Relaxed point defects in Zr2InN (P63/mmc)

Each is one defect in a periodic cell, named by the atoms that it adds and removes. Nearby atoms may have rearranged, and its site needn't be the most stable one. Unless it was free, the lattice is the bulk crystal's, which may come from another functional.

One interstitial H atom (HIn14N14Zr28), relaxed in r2SCAN with the lattice free:
57
Lattice="6.58 5.6985 0 1.645 -8.5477 0 0 0 -14.9423" pbc="T T T"
N 3.289 -5.692 -14.936
N 1.644 -2.838 -14.936
N 4.938 -2.84 -14.936
N 3.293 0.012 -14.938
N 6.577 0.01 -14.938
N 4.936 2.855 -14.938
N 1.645 -8.539 -14.769
Zr 1.642 -6.621 -13.674
Zr 3.29 -3.79 -13.678
Zr 6.567 -3.802 -13.674
Zr 1.663 -0.947 -13.674
Zr 4.942 -0.942 -13.681
Zr 3.286 1.903 -13.681
Zr 6.578 1.915 -13.681
In 4.932 -4.751 -11.199
In 1.637 -4.731 -11.199
In 3.302 -1.887 -11.199
In 6.58 -1.897 -11.2
In 1.64 0.962 -11.2
In 4.935 0.959 -11.207
In 6.586 3.811 -11.2
Zr 1.643 -6.639 -8.718
Zr 3.29 -3.79 -8.731
Zr 6.581 -3.792 -8.718
Zr 1.646 -0.939 -8.718
Zr 4.94 -0.938 -8.725
Zr 3.29 1.903 -8.725
Zr 6.576 1.912 -8.725
N 1.645 -8.539 -7.468
N 3.281 -5.694 -7.482
N 1.646 -2.83 -7.482
N 4.944 -2.845 -7.482
N 3.292 0.007 -7.474
N 6.581 0.011 -7.474
N 4.933 2.858 -7.474
Zr 4.919 -4.753 -6.235
Zr 1.642 -4.719 -6.235
Zr 3.31 -1.897 -6.235
Zr 6.583 -1.889 -6.217
Zr 1.645 0.956 -6.217
Zr 4.935 0.959 -6.209
Zr 6.578 3.81 -6.217
In 1.651 -6.553 -3.776
In 6.503 -3.828 -3.776
In 1.717 -0.989 -3.776
In 3.29 -3.79 -3.73
In 4.954 -0.942 -3.726
In 3.28 1.894 -3.726
In 6.573 1.926 -3.726
H 1.645 -8.539 -2.2
Zr 6.613 -1.91 -1.259
Zr 1.612 0.94 -1.259
Zr 6.581 3.847 -1.259
Zr 1.644 -4.741 -1.238
Zr 4.937 -4.741 -1.238
Zr 3.29 -1.888 -1.238
Zr 4.935 0.959 -1.241
